Relaxed structures from a DFT study of an adlayer of OH on Sc/Si-terminated ScSi(010) (axes c < a < b)

They can include metastable forms and reference structures, such as a clean host or a free molecule. Learned potentials proposed many of the starting structures, and made any amorphous part.

A slab (HOSc32Si32), relaxed in rev-vdW-DF2 with the first 32 atoms held:
66
Lattice="10.8048 0 0 -0.896 10.7675 0 0 0 25" pbc="T T F"
Sc 0.619 0.673 6
Sc 6.022 0.673 6
Sc 3.096 3.365 6
Sc 8.499 3.365 6
Sc 0.171 6.057 6
Sc 5.574 6.057 6
Sc 2.648 8.749 6
Sc 8.051 8.749 6
Si 3.321 0.673 6.562
Si 8.723 0.673 6.562
Si 0.395 3.365 6.562
Si 5.798 3.365 6.562
Si 2.873 6.057 6.562
Si 8.275 6.057 6.562
Si -0.053 8.749 6.562
Si 5.35 8.749 6.562
Si 4.559 2.019 8.182
Si 9.961 2.019 8.182
Si 1.634 4.711 8.182
Si 7.036 4.711 8.182
Si 4.111 7.403 8.182
Si 9.514 7.403 8.182
Si 1.186 10.095 8.182
Si 6.588 10.095 8.182
Sc 1.858 2.019 8.744
Sc 7.26 2.019 8.744
Sc 4.335 4.711 8.744
Sc 9.738 4.711 8.744
Sc 1.41 7.403 8.744
Sc 6.812 7.403 8.744
Sc 3.887 10.095 8.744
Sc 9.289 10.095 8.744
Sc 4.561 2.02 10.945
Sc 9.964 2.02 10.934
Sc 1.633 4.708 10.934
Sc 7.039 4.713 10.939
Sc 4.112 7.405 10.934
Sc 9.511 7.4 10.939
Sc 1.184 10.093 10.945
Sc 6.585 10.093 10.934
Si 1.863 2.014 11.521
Si 7.257 2.017 11.491
Si 4.334 4.708 11.491
Si 9.738 4.71 11.497
Si 1.411 7.405 11.491
Si 6.812 7.403 11.497
Si 3.882 10.099 11.521
Si 9.292 10.096 11.491
Si 0.605 0.673 13.137
Si 6.035 0.672 13.138
Si 3.095 3.378 13.138
Si 2.65 8.735 13.138
Si 8.495 3.364 13.157
Si 0.172 6.061 13.157
Si 5.573 6.052 13.157
Si 8.055 8.749 13.157
Sc 8.723 0.673 13.567
Sc 0.389 3.37 13.577
Sc 5.792 3.358 13.587
Sc 2.872 6.057 13.567
Sc 8.275 6.056 13.576
Sc 5.356 8.742 13.577
Sc -0.047 8.755 13.587
Sc 3.319 0.673 13.84
O 3.316 0.675 15.73
H 3.315 0.679 16.693

A slab (HOSc32Si32), relaxed in rev-vdW-DF2 with the first 32 atoms held:
66
Lattice="10.8048 0 0 -0.896 10.7675 0 0 0 25" pbc="T T F"
Sc 0.619 0.673 6
Sc 6.022 0.673 6
Sc 3.096 3.365 6
Sc 8.499 3.365 6
Sc 0.171 6.057 6
Sc 5.574 6.057 6
Sc 2.648 8.749 6
Sc 8.051 8.749 6
Si 3.321 0.673 6.562
Si 8.723 0.673 6.562
Si 0.395 3.365 6.562
Si 5.798 3.365 6.562
Si 2.873 6.057 6.562
Si 8.275 6.057 6.562
Si -0.053 8.749 6.562
Si 5.35 8.749 6.562
Si 4.559 2.019 8.182
Si 9.961 2.019 8.182
Si 1.634 4.711 8.182
Si 7.036 4.711 8.182
Si 4.111 7.403 8.182
Si 9.514 7.403 8.182
Si 1.186 10.095 8.182
Si 6.588 10.095 8.182
Sc 1.858 2.019 8.744
Sc 7.26 2.019 8.744
Sc 4.335 4.711 8.744
Sc 9.738 4.711 8.744
Sc 1.41 7.403 8.744
Sc 6.812 7.403 8.744
Sc 3.887 10.095 8.744
Sc 9.289 10.095 8.744
Sc 9.97 1.966 10.942
Sc 4.553 2.072 10.946
Sc 1.615 4.699 10.932
Sc 6.983 4.715 10.942
Sc 4.126 7.425 10.928
Sc 9.503 7.382 10.932
Sc 1.206 10.112 10.928
Sc 6.642 10.093 10.946
Si 9.697 4.667 11.432
Si 3.93 10.141 11.431
Si 1.86 2.021 11.522
Si 7.261 2.02 11.489
Si 4.289 4.756 11.548
Si 1.412 7.405 11.508
Si 6.815 7.405 11.522
Si 9.338 10.052 11.548
Si 0.075 5.953 13.028
Si 2.741 8.849 13.021
Si 6.035 0.688 13.145
Si 8.486 3.351 13.142
Si 0.649 0.616 13.205
Si 3.068 3.432 13.213
Si 5.515 6.082 13.205
Si 8.121 8.726 13.213
Sc 3.346 0.708 13.57
Sc 8.731 0.67 13.582
Sc 0.37 3.334 13.567
Sc 5.793 3.373 13.582
Sc 8.246 6.029 13.568
Sc 5.383 8.777 13.57
Sc 2.7 6.238 13.767
Sc 0.143 8.593 13.768
O 1.386 7.375 15.165
H 0.822 6.761 15.672

A slab (H4O4Sc32Si32), relaxed in rev-vdW-DF2 with the first 32 atoms held:
72
Lattice="10.8048 0 0 -0.896 10.7675 0 0 0 25" pbc="T T F"
Sc 0.619 0.673 6
Sc 6.022 0.673 6
Sc 3.096 3.365 6
Sc 8.499 3.365 6
Sc 0.171 6.057 6
Sc 5.574 6.057 6
Sc 2.648 8.749 6
Sc 8.051 8.749 6
Si 3.321 0.673 6.562
Si 8.723 0.673 6.562
Si 0.395 3.365 6.562
Si 5.798 3.365 6.562
Si 2.873 6.057 6.562
Si 8.275 6.057 6.562
Si -0.053 8.749 6.562
Si 5.35 8.749 6.562
Si 4.559 2.019 8.182
Si 9.961 2.019 8.182
Si 1.634 4.711 8.182
Si 7.036 4.711 8.182
Si 4.111 7.403 8.182
Si 9.514 7.403 8.182
Si 1.186 10.095 8.182
Si 6.588 10.095 8.182
Sc 1.858 2.019 8.744
Sc 7.26 2.019 8.744
Sc 4.335 4.711 8.744
Sc 9.738 4.711 8.744
Sc 1.41 7.403 8.744
Sc 6.812 7.403 8.744
Sc 3.887 10.095 8.744
Sc 9.289 10.095 8.744
Sc 4.56 2.017 10.922
Sc 1.634 4.708 10.922
Sc 9.514 7.401 10.922
Sc 6.589 10.093 10.922
Sc 9.965 2.017 10.983
Sc 7.038 4.708 10.983
Sc 4.114 7.4 10.983
Sc 1.189 10.09 10.983
Si 1.827 1.98 11.496
Si 7.296 2.054 11.496
Si 4.369 4.745 11.496
Si 9.705 4.673 11.496
Si 1.444 7.436 11.496
Si 6.781 7.365 11.496
Si 3.856 10.057 11.496
Si 9.324 10.129 11.496
Si 6.023 0.672 12.921
Si 3.097 3.363 12.921
Si 0.171 6.055 12.921
Si 8.052 8.748 12.921
Si 0.632 0.66 13.246
Si 8.511 3.354 13.246
Si 5.584 6.046 13.245
Si 2.66 8.736 13.245
Sc 8.588 0.507 13.79
Sc 3.475 0.821 13.791
Sc 5.662 3.199 13.79
Sc 0.549 3.512 13.791
Sc 2.736 5.89 13.791
Sc 8.427 6.206 13.791
Sc -0.188 8.582 13.791
Sc 5.504 8.898 13.791
O 4.551 2.026 15.254
O 1.625 4.717 15.254
O 9.504 7.41 15.254
O 6.58 10.102 15.254
H 3.932 2.595 15.752
H 1.006 5.286 15.752
H 8.885 7.98 15.752
H 5.962 10.672 15.751

A slab (H4O4Sc32Si32), relaxed in rev-vdW-DF2 with the first 32 atoms held:
72
Lattice="10.8048 0 0 -0.896 10.7675 0 0 0 25" pbc="T T F"
Sc 0.619 0.673 6
Sc 6.022 0.673 6
Sc 3.096 3.365 6
Sc 8.499 3.365 6
Sc 0.171 6.057 6
Sc 5.574 6.057 6
Sc 2.648 8.749 6
Sc 8.051 8.749 6
Si 3.321 0.673 6.562
Si 8.723 0.673 6.562
Si 0.395 3.365 6.562
Si 5.798 3.365 6.562
Si 2.873 6.057 6.562
Si 8.275 6.057 6.562
Si -0.053 8.749 6.562
Si 5.35 8.749 6.562
Si 4.559 2.019 8.182
Si 9.961 2.019 8.182
Si 1.634 4.711 8.182
Si 7.036 4.711 8.182
Si 4.111 7.403 8.182
Si 9.514 7.403 8.182
Si 1.186 10.095 8.182
Si 6.588 10.095 8.182
Sc 1.858 2.019 8.744
Sc 7.26 2.019 8.744
Sc 4.335 4.711 8.744
Sc 9.738 4.711 8.744
Sc 1.41 7.403 8.744
Sc 6.812 7.403 8.744
Sc 3.887 10.095 8.744
Sc 9.289 10.095 8.744
Sc 4.562 2.016 10.934
Sc 9.964 2.016 10.934
Sc 1.634 4.711 10.947
Sc 7.036 4.711 10.947
Sc 4.114 7.4 10.934
Sc 9.516 7.4 10.934
Sc 1.186 10.095 10.947
Sc 6.588 10.095 10.947
Si 1.861 2.021 11.5
Si 7.263 2.021 11.5
Si 4.333 4.708 11.5
Si 9.736 4.707 11.5
Si 1.413 7.405 11.5
Si 6.816 7.405 11.5
Si 3.885 10.091 11.5
Si 9.288 10.091 11.5
Si 0.521 0.763 13.076
Si 5.923 0.764 13.075
Si 3.206 3.264 13.088
Si 8.609 3.264 13.088
Si 0.073 6.147 13.076
Si 5.475 6.147 13.075
Si 2.759 8.648 13.088
Si 8.161 8.648 13.088
Sc 3.171 0.489 13.787
Sc 8.574 0.49 13.786
Sc 0.566 3.529 13.786
Sc 5.968 3.529 13.786
Sc 2.723 5.873 13.787
Sc 8.126 5.873 13.787
Sc 0.118 8.912 13.786
Sc 5.52 8.912 13.787
O 1.626 4.718 15.265
O 7.029 4.716 15.265
O 1.176 10.103 15.264
O 6.579 10.102 15.264
H 1.008 5.286 15.764
H 6.412 5.284 15.765
H 0.559 10.671 15.764
H 5.963 10.669 15.765

A slab (H4O4Sc32Si32), relaxed in rev-vdW-DF2 with the first 32 atoms held:
72
Lattice="10.8048 0 0 -0.896 10.7675 0 0 0 25" pbc="T T F"
Sc 0.619 0.673 6
Sc 6.022 0.673 6
Sc 3.096 3.365 6
Sc 8.499 3.365 6
Sc 0.171 6.057 6
Sc 5.574 6.057 6
Sc 2.648 8.749 6
Sc 8.051 8.749 6
Si 3.321 0.673 6.562
Si 8.723 0.673 6.562
Si 0.395 3.365 6.562
Si 5.798 3.365 6.562
Si 2.873 6.057 6.562
Si 8.275 6.057 6.562
Si -0.053 8.749 6.562
Si 5.35 8.749 6.562
Si 4.559 2.019 8.182
Si 9.961 2.019 8.182
Si 1.634 4.711 8.182
Si 7.036 4.711 8.182
Si 4.111 7.403 8.182
Si 9.514 7.403 8.182
Si 1.186 10.095 8.182
Si 6.588 10.095 8.182
Sc 1.858 2.019 8.744
Sc 7.26 2.019 8.744
Sc 4.335 4.711 8.744
Sc 9.738 4.711 8.744
Sc 1.41 7.403 8.744
Sc 6.812 7.403 8.744
Sc 3.887 10.095 8.744
Sc 9.289 10.095 8.744
Sc 4.56 2.02 10.947
Sc 9.964 2.017 10.947
Sc 1.636 4.71 10.934
Sc 7.039 4.709 10.937
Sc 4.111 7.403 10.947
Sc 9.512 7.402 10.947
Sc 1.188 10.093 10.932
Sc 6.59 10.093 10.934
Si 1.859 2.017 11.499
Si 7.261 2.017 11.502
Si 4.337 4.713 11.502
Si 9.74 4.71 11.502
Si 1.408 7.401 11.497
Si 6.81 7.401 11.502
Si 3.889 10.097 11.497
Si 9.292 10.094 11.499
Si 0.732 0.57 13.081
Si 6.125 0.575 13.084
Si 2.992 3.459 13.08
Si 8.403 3.453 13.082
Si 0.278 5.963 13.084
Si 5.682 5.957 13.09
Si 2.548 8.841 13.074
Si 7.948 8.845 13.079
Sc 3.486 0.837 13.783
Sc 8.881 0.848 13.787
Sc 0.234 3.193 13.787
Sc 5.645 3.18 13.792
Sc 3.04 6.224 13.787
Sc 8.447 6.224 13.792
Sc -0.202 8.57 13.783
Sc 5.197 8.568 13.787
O 4.544 2.023 15.264
O 9.982 2.001 15.263
O 4.1 7.413 15.265
O 9.508 7.418 15.265
H 10.602 1.429 15.754
H 3.931 2.596 15.763
H 3.484 7.981 15.765
H 8.887 7.982 15.763

A slab (H4O4Sc32Si32), relaxed in rev-vdW-DF2 with the first 32 atoms held:
72
Lattice="10.8048 0 0 -0.896 10.7675 0 0 0 25" pbc="T T F"
Sc 0.619 0.673 6
Sc 6.022 0.673 6
Sc 3.096 3.365 6
Sc 8.499 3.365 6
Sc 0.171 6.057 6
Sc 5.574 6.057 6
Sc 2.648 8.749 6
Sc 8.051 8.749 6
Si 3.321 0.673 6.562
Si 8.723 0.673 6.562
Si 0.395 3.365 6.562
Si 5.798 3.365 6.562
Si 2.873 6.057 6.562
Si 8.275 6.057 6.562
Si -0.053 8.749 6.562
Si 5.35 8.749 6.562
Si 4.559 2.019 8.182
Si 9.961 2.019 8.182
Si 1.634 4.711 8.182
Si 7.036 4.711 8.182
Si 4.111 7.403 8.182
Si 9.514 7.403 8.182
Si 1.186 10.095 8.182
Si 6.588 10.095 8.182
Sc 1.858 2.019 8.744
Sc 7.26 2.019 8.744
Sc 4.335 4.711 8.744
Sc 9.738 4.711 8.744
Sc 1.41 7.403 8.744
Sc 6.812 7.403 8.744
Sc 3.887 10.095 8.744
Sc 9.289 10.095 8.744
Sc 4.561 2.019 10.947
Sc 9.964 2.019 10.947
Sc 1.634 4.711 10.937
Sc 7.036 4.711 10.937
Sc 4.109 7.403 10.947
Sc 9.511 7.403 10.947
Sc 1.186 10.095 10.932
Sc 6.588 10.095 10.932
Si 1.861 2.019 11.499
Si 7.264 2.019 11.499
Si 4.335 4.711 11.505
Si 9.738 4.711 11.505
Si 1.407 7.403 11.499
Si 6.809 7.403 11.499
Si 3.887 10.095 11.497
Si 9.29 10.095 11.497
Si 0.725 0.574 13.078
Si 6.128 0.574 13.078
Si 2.993 3.456 13.085
Si 8.395 3.456 13.085
Si 0.275 5.965 13.085
Si 5.678 5.965 13.085
Si 2.543 8.848 13.078
Si 7.945 8.848 13.078
Sc 3.475 0.848 13.783
Sc 8.877 0.848 13.783
Sc 0.228 3.194 13.791
Sc 5.63 3.194 13.791
Sc 3.04 6.228 13.791
Sc 8.443 6.228 13.791
Sc -0.207 8.574 13.783
Sc 5.196 8.574 13.783
O 4.57 2 15.264
O 9.972 2 15.264
O 4.101 7.422 15.264
O 9.504 7.422 15.264
H 5.192 1.436 15.76
H 10.595 1.435 15.76
H 3.479 7.986 15.761
H 8.881 7.986 15.761

A slab (H6O6Sc32Si32), relaxed in rev-vdW-DF2 with the first 32 atoms held:
76
Lattice="10.8048 0 0 -0.896 10.7675 0 0 0 25" pbc="T T F"
Sc 0.619 0.673 6
Sc 6.022 0.673 6
Sc 3.096 3.365 6
Sc 8.499 3.365 6
Sc 0.171 6.057 6
Sc 5.574 6.057 6
Sc 2.648 8.749 6
Sc 8.051 8.749 6
Si 3.321 0.673 6.562
Si 8.723 0.673 6.562
Si 0.395 3.365 6.562
Si 5.798 3.365 6.562
Si 2.873 6.057 6.562
Si 8.275 6.057 6.562
Si -0.053 8.749 6.562
Si 5.35 8.749 6.562
Si 4.559 2.019 8.182
Si 9.961 2.019 8.182
Si 1.634 4.711 8.182
Si 7.036 4.711 8.182
Si 4.111 7.403 8.182
Si 9.514 7.403 8.182
Si 1.186 10.095 8.182
Si 6.588 10.095 8.182
Sc 1.858 2.019 8.744
Sc 7.26 2.019 8.744
Sc 4.335 4.711 8.744
Sc 9.738 4.711 8.744
Sc 1.41 7.403 8.744
Sc 6.812 7.403 8.744
Sc 3.887 10.095 8.744
Sc 9.289 10.095 8.744
Sc 4.541 1.986 10.962
Sc 9.984 2.054 10.963
Sc 1.602 4.69 10.962
Sc 6.975 4.735 10.957
Sc 4.141 7.344 10.956
Sc 9.486 7.464 10.952
Sc 1.219 10.12 10.963
Sc 6.651 10.072 10.952
Si 1.861 2.023 11.344
Si 7.266 2.022 11.383
Si 1.413 7.408 11.384
Si 9.687 4.757 11.511
Si 3.937 10.048 11.511
Si 4.307 4.681 11.604
Si 9.319 10.127 11.585
Si 6.815 7.405 11.665
Si 6.19 0.655 12.973
Si 0.75 0.816 13.045
Si 8.33 3.38 12.986
Si 0.14 6.223 12.973
Si 2.678 8.582 12.986
Si 2.958 3.214 13.058
Si 5.534 6.013 13.306
Si 8.107 8.81 13.298
Sc 8.931 0.898 13.829
Sc 5.584 3.145 13.839
Sc 2.672 5.825 13.839
Sc 8.38 5.981 13.844
Sc 5.266 8.847 13.843
Sc 0.155 8.975 13.829
Sc 3.662 0.401 14.235
Sc 0.096 3.681 14.234
O 4.692 1.96 15.363
O 9.812 2.086 15.383
O 1.563 4.839 15.362
O 9.448 4.99 15.356
O 4.191 9.829 15.356
O 1.265 9.955 15.382
H 5.311 1.44 15.915
H 8.985 4.352 15.934
H 0.993 5.414 15.911
H 3.595 9.316 15.936
H 10.42 1.602 15.971
H 0.731 10.524 15.965

A slab (H6O6Sc32Si32), relaxed in rev-vdW-DF2 with the first 32 atoms held:
76
Lattice="10.8048 0 0 -0.896 10.7675 0 0 0 25" pbc="T T F"
Sc 0.619 0.673 6
Sc 6.022 0.673 6
Sc 3.096 3.365 6
Sc 8.499 3.365 6
Sc 0.171 6.057 6
Sc 5.574 6.057 6
Sc 2.648 8.749 6
Sc 8.051 8.749 6
Si 3.321 0.673 6.562
Si 8.723 0.673 6.562
Si 0.395 3.365 6.562
Si 5.798 3.365 6.562
Si 2.873 6.057 6.562
Si 8.275 6.057 6.562
Si -0.053 8.749 6.562
Si 5.35 8.749 6.562
Si 4.559 2.019 8.182
Si 9.961 2.019 8.182
Si 1.634 4.711 8.182
Si 7.036 4.711 8.182
Si 4.111 7.403 8.182
Si 9.514 7.403 8.182
Si 1.186 10.095 8.182
Si 6.588 10.095 8.182
Sc 1.858 2.019 8.744
Sc 7.26 2.019 8.744
Sc 4.335 4.711 8.744
Sc 9.738 4.711 8.744
Sc 1.41 7.403 8.744
Sc 6.812 7.403 8.744
Sc 3.887 10.095 8.744
Sc 9.289 10.095 8.744
Sc 4.543 1.985 10.957
Sc 9.978 2.053 10.957
Sc 1.603 4.686 10.963
Sc 6.977 4.735 10.955
Sc 4.138 7.347 10.96
Sc 9.487 7.459 10.96
Sc 1.216 10.119 10.963
Sc 6.647 10.071 10.955
Si 1.858 2.019 11.336
Si 7.26 2.019 11.381
Si 1.41 7.403 11.391
Si 9.69 4.755 11.516
Si 3.934 10.05 11.516
Si 4.311 4.681 11.589
Si 9.314 10.124 11.589
Si 6.812 7.403 11.669
Si 6.192 0.658 12.982
Si 0.743 0.828 13.035
Si 2.973 3.21 13.035
Si 8.329 3.38 12.982
Si 0.15 6.216 12.989
Si 2.669 8.59 12.99
Si 5.52 6.013 13.303
Si 8.104 8.793 13.303
Sc 8.938 0.885 13.832
Sc 5.582 3.153 13.832
Sc 2.669 5.822 13.832
Sc 0.15 8.984 13.832
Sc 8.369 5.955 13.851
Sc 5.255 8.851 13.851
Sc 3.646 0.414 14.23
Sc 0.069 3.625 14.232
O 4.662 1.994 15.371
O 9.859 2.044 15.371
O 1.603 4.782 15.369
O 9.454 4.962 15.357
O 4.17 9.844 15.356
O 1.216 10.024 15.368
H 5.27 1.476 15.935
H 9.25 2.561 15.936
H 2.184 4.169 15.859
H 10.044 5.471 15.947
H 3.581 9.336 15.947
H 0.635 10.638 15.857

A slab (H6O6Sc32Si32), relaxed in rev-vdW-DF2 with the first 32 atoms held:
76
Lattice="10.8048 0 0 -0.896 10.7675 0 0 0 25" pbc="T T F"
Sc 0.619 0.673 6
Sc 6.022 0.673 6
Sc 3.096 3.365 6
Sc 8.499 3.365 6
Sc 0.171 6.057 6
Sc 5.574 6.057 6
Sc 2.648 8.749 6
Sc 8.051 8.749 6
Si 3.321 0.673 6.562
Si 8.723 0.673 6.562
Si 0.395 3.365 6.562
Si 5.798 3.365 6.562
Si 2.873 6.057 6.562
Si 8.275 6.057 6.562
Si -0.053 8.749 6.562
Si 5.35 8.749 6.562
Si 4.559 2.019 8.182
Si 9.961 2.019 8.182
Si 1.634 4.711 8.182
Si 7.036 4.711 8.182
Si 4.111 7.403 8.182
Si 9.514 7.403 8.182
Si 1.186 10.095 8.182
Si 6.588 10.095 8.182
Sc 1.858 2.019 8.744
Sc 7.26 2.019 8.744
Sc 4.335 4.711 8.744
Sc 9.738 4.711 8.744
Sc 1.41 7.403 8.744
Sc 6.812 7.403 8.744
Sc 3.887 10.095 8.744
Sc 9.289 10.095 8.744
Sc 6.645 10.09 10.933
Sc 4.606 1.986 10.963
Sc 10.013 2.065 10.963
Sc 1.608 4.714 10.966
Sc 7 4.702 10.956
Sc 4.067 7.352 10.954
Sc 9.471 7.449 10.953
Sc 1.23 10.109 10.96
Si 1.914 2.05 11.303
Si 7.321 2.034 11.437
Si 1.364 7.403 11.447
Si 9.705 4.753 11.513
Si 6.754 7.394 11.534
Si 4.319 4.685 11.553
Si 3.938 10.057 11.555
Si 9.32 10.129 11.597
Si 6.279 0.639 13.007
Si 0.85 0.824 12.954
Si 3.055 3.199 13.019
Si 2.62 8.611 13.033
Si 8.45 3.388 13.098
Si 0.068 6.21 13.099
Si 7.99 8.729 13.122
Si 5.501 6.021 13.243
Sc 8.223 6.069 13.615
Sc 5.659 3.171 13.822
Sc 2.702 5.821 13.808
Sc 5.265 8.816 13.815
Sc 0.392 3.486 13.993
Sc 9.217 0.81 14.059
Sc 0.056 9.175 14.063
Sc 3.761 0.444 14.288
O 1.643 4.737 15.304
O 9.361 10.151 15.344
O 4.777 2.021 15.378
O 10.129 2.257 15.374
O 4.259 9.826 15.359
O 1.395 10.137 15.448
H 8.73 9.491 15.691
H 1.087 5.287 15.887
H 3.646 9.332 15.938
H 5.405 1.541 15.953
H 10.645 1.768 16.043
H 0.821 10.628 16.066

A slab (H6O6Sc32Si32), relaxed in rev-vdW-DF2 with the first 32 atoms held:
76
Lattice="10.8048 0 0 -0.896 10.7675 0 0 0 25" pbc="T T F"
Sc 0.619 0.673 6
Sc 6.022 0.673 6
Sc 3.096 3.365 6
Sc 8.499 3.365 6
Sc 0.171 6.057 6
Sc 5.574 6.057 6
Sc 2.648 8.749 6
Sc 8.051 8.749 6
Si 3.321 0.673 6.562
Si 8.723 0.673 6.562
Si 0.395 3.365 6.562
Si 5.798 3.365 6.562
Si 2.873 6.057 6.562
Si 8.275 6.057 6.562
Si -0.053 8.749 6.562
Si 5.35 8.749 6.562
Si 4.559 2.019 8.182
Si 9.961 2.019 8.182
Si 1.634 4.711 8.182
Si 7.036 4.711 8.182
Si 4.111 7.403 8.182
Si 9.514 7.403 8.182
Si 1.186 10.095 8.182
Si 6.588 10.095 8.182
Sc 1.858 2.019 8.744
Sc 7.26 2.019 8.744
Sc 4.335 4.711 8.744
Sc 9.738 4.711 8.744
Sc 1.41 7.403 8.744
Sc 6.812 7.403 8.744
Sc 3.887 10.095 8.744
Sc 9.289 10.095 8.744
Sc 4.527 2.026 10.93
Sc 1.601 4.72 10.941
Sc 9.521 7.418 10.924
Sc 9.951 2.01 10.988
Sc 6.988 4.707 10.953
Sc 4.147 7.401 10.995
Sc 1.219 10.123 10.962
Sc 6.638 10.075 10.961
Si 1.829 2.006 11.42
Si 7.243 2.025 11.369
Si 9.685 4.703 11.505
Si 1.461 7.45 11.494
Si 3.9 10.067 11.493
Si 9.341 10.104 11.543
Si 4.318 4.738 11.554
Si 6.823 7.375 11.578
Si 6.086 0.693 12.927
Si 0.146 6.131 12.943
Si 8.337 3.297 13.008
Si 2.949 3.367 12.984
Si 0.694 0.736 13.119
Si 8.147 8.706 13.097
Si 2.747 8.746 13.202
Si 5.556 6.046 13.278
Sc 3.507 0.804 13.787
Sc 5.587 3.212 13.779
Sc 8.393 5.93 13.833
Sc 2.667 5.884 13.862
Sc 0.016 8.775 13.873
Sc 5.565 8.956 13.86
Sc 8.745 0.702 14.033
Sc 0.095 3.603 14.259
O 4.552 2.007 15.258
O 9.443 4.909 15.341
O 6.562 10.192 15.308
O 9.803 2.025 15.413
O 1.571 4.818 15.362
H 3.927 2.548 15.779
O -0.071 8.665 15.756
H 5.944 10.756 15.812
H 8.977 4.265 15.909
H 0.994 5.399 15.899
H 10.387 1.512 16.003
H -0.378 8.546 16.663

A slab (H8O8Sc32Si32), relaxed in rev-vdW-DF2 with the first 32 atoms held:
80
Lattice="10.8048 0 0 -0.896 10.7675 0 0 0 25" pbc="T T F"
Sc 0.619 0.673 6
Sc 6.022 0.673 6
Sc 3.096 3.365 6
Sc 8.499 3.365 6
Sc 0.171 6.057 6
Sc 5.574 6.057 6
Sc 2.648 8.749 6
Sc 8.051 8.749 6
Si 3.321 0.673 6.562
Si 8.723 0.673 6.562
Si 0.395 3.365 6.562
Si 5.798 3.365 6.562
Si 2.873 6.057 6.562
Si 8.275 6.057 6.562
Si -0.053 8.749 6.562
Si 5.35 8.749 6.562
Si 4.559 2.019 8.182
Si 9.961 2.019 8.182
Si 1.634 4.711 8.182
Si 7.036 4.711 8.182
Si 4.111 7.403 8.182
Si 9.514 7.403 8.182
Si 1.186 10.095 8.182
Si 6.588 10.095 8.182
Sc 1.858 2.019 8.744
Sc 7.26 2.019 8.744
Sc 4.335 4.711 8.744
Sc 9.738 4.711 8.744
Sc 1.41 7.403 8.744
Sc 6.812 7.403 8.744
Sc 3.887 10.095 8.744
Sc 9.289 10.095 8.744
Sc 4.12 7.4 10.94
Sc 4.566 2.017 10.978
Sc 9.999 2.017 10.951
Sc 1.611 4.679 10.969
Sc 7.016 4.731 10.98
Sc 9.469 7.397 10.974
Sc 1.204 10.102 10.954
Sc 6.608 10.074 10.957
Si 1.887 2.013 11.428
Si 7.27 1.999 11.37
Si 1.387 7.385 11.418
Si 4.327 4.734 11.492
Si 9.717 4.731 11.501
Si 3.914 10.087 11.519
Si 9.278 10.059 11.526
Si 6.802 7.416 11.638
Si 0.666 0.673 12.947
Si 8.462 3.274 12.924
Si 6.15 0.736 13.01
Si 3.124 3.338 12.983
Si 0.139 6.157 13.019
Si 2.624 8.634 12.987
Si 5.475 6.086 13.175
Si 8.077 8.735 13.3
Sc 8.916 0.788 13.835
Sc 2.688 5.869 13.831
Sc 0.106 8.916 13.851
Sc 5.199 8.915 13.86
Sc 5.767 3.316 14.033
Sc 8.244 5.674 14.078
Sc 3.398 0.655 14.461
Sc 0.394 3.336 14.479
O 9.708 4.696 15.321
O 4.024 9.933 15.298
O 9.818 1.849 15.411
O 1.883 1.996 15.375
O 4.7 2.085 15.449
O 6.939 4.496 15.402
O 1.737 4.854 15.405
O 1.146 9.916 15.411
H 3.403 9.371 15.805
H 2.459 2.614 15.873
H 9.133 4.125 15.875
H 1.079 5.392 15.887
H 10.438 1.348 15.973
H 5.311 1.553 15.995
H 6.363 5.023 15.986
H 0.613 10.514 15.97

A slab (H8O8Sc32Si32), relaxed in rev-vdW-DF2 with the first 32 atoms held:
80
Lattice="10.8048 0 0 -0.896 10.7675 0 0 0 25" pbc="T T F"
Sc 0.619 0.673 6
Sc 6.022 0.673 6
Sc 3.096 3.365 6
Sc 8.499 3.365 6
Sc 0.171 6.057 6
Sc 5.574 6.057 6
Sc 2.648 8.749 6
Sc 8.051 8.749 6
Si 3.321 0.673 6.562
Si 8.723 0.673 6.562
Si 0.395 3.365 6.562
Si 5.798 3.365 6.562
Si 2.873 6.057 6.562
Si 8.275 6.057 6.562
Si -0.053 8.749 6.562
Si 5.35 8.749 6.562
Si 4.559 2.019 8.182
Si 9.961 2.019 8.182
Si 1.634 4.711 8.182
Si 7.036 4.711 8.182
Si 4.111 7.403 8.182
Si 9.514 7.403 8.182
Si 1.186 10.095 8.182
Si 6.588 10.095 8.182
Sc 1.858 2.019 8.744
Sc 7.26 2.019 8.744
Sc 4.335 4.711 8.744
Sc 9.738 4.711 8.744
Sc 1.41 7.403 8.744
Sc 6.812 7.403 8.744
Sc 3.887 10.095 8.744
Sc 9.289 10.095 8.744
Sc 4.606 2.027 10.971
Sc 10.01 2.027 10.96
Sc 1.6 4.714 10.962
Sc 7.005 4.71 10.966
Sc 4.08 7.403 10.966
Sc 9.482 7.403 10.956
Sc 1.249 10.107 10.975
Sc 6.65 10.107 10.977
Si 1.911 2.047 11.341
Si 7.315 2.042 11.346
Si 4.308 4.729 11.513
Si 9.714 4.728 11.511
Si 1.367 7.406 11.498
Si 6.777 7.404 11.512
Si 3.941 10.089 11.591
Si 9.347 10.093 11.574
Si 0.814 0.782 12.957
Si 6.207 0.787 12.974
Si 3.088 3.263 13.004
Si 8.507 3.255 12.999
Si 5.448 6.138 13.133
Si 0.036 6.154 13.127
Si 2.673 8.617 13.07
Si 8.101 8.637 13.068
Sc 2.676 5.833 13.835
Sc 8.079 5.847 13.837
Sc 0.398 3.417 14.002
Sc 5.816 3.428 14.021
Sc 0.136 9.149 14.091
Sc 5.562 9.12 14.078
Sc 9.137 0.628 14.287
Sc 3.794 0.597 14.357
O 1.671 4.667 15.333
O 7.099 4.675 15.319
O 4.718 2.224 15.434
O 10.079 2.235 15.423
O 4.119 9.936 15.38
O 9.531 10.059 15.413
O 1.426 10.231 15.448
O 6.815 10.25 15.421
H 7.711 4.096 15.814
H 3.431 9.409 15.832
H 1.109 5.197 15.93
H 8.835 9.538 15.862
H 4.096 2.767 15.954
H 0.76 10.667 16.014
H 6.15 10.716 15.967
H 10.593 1.819 16.142
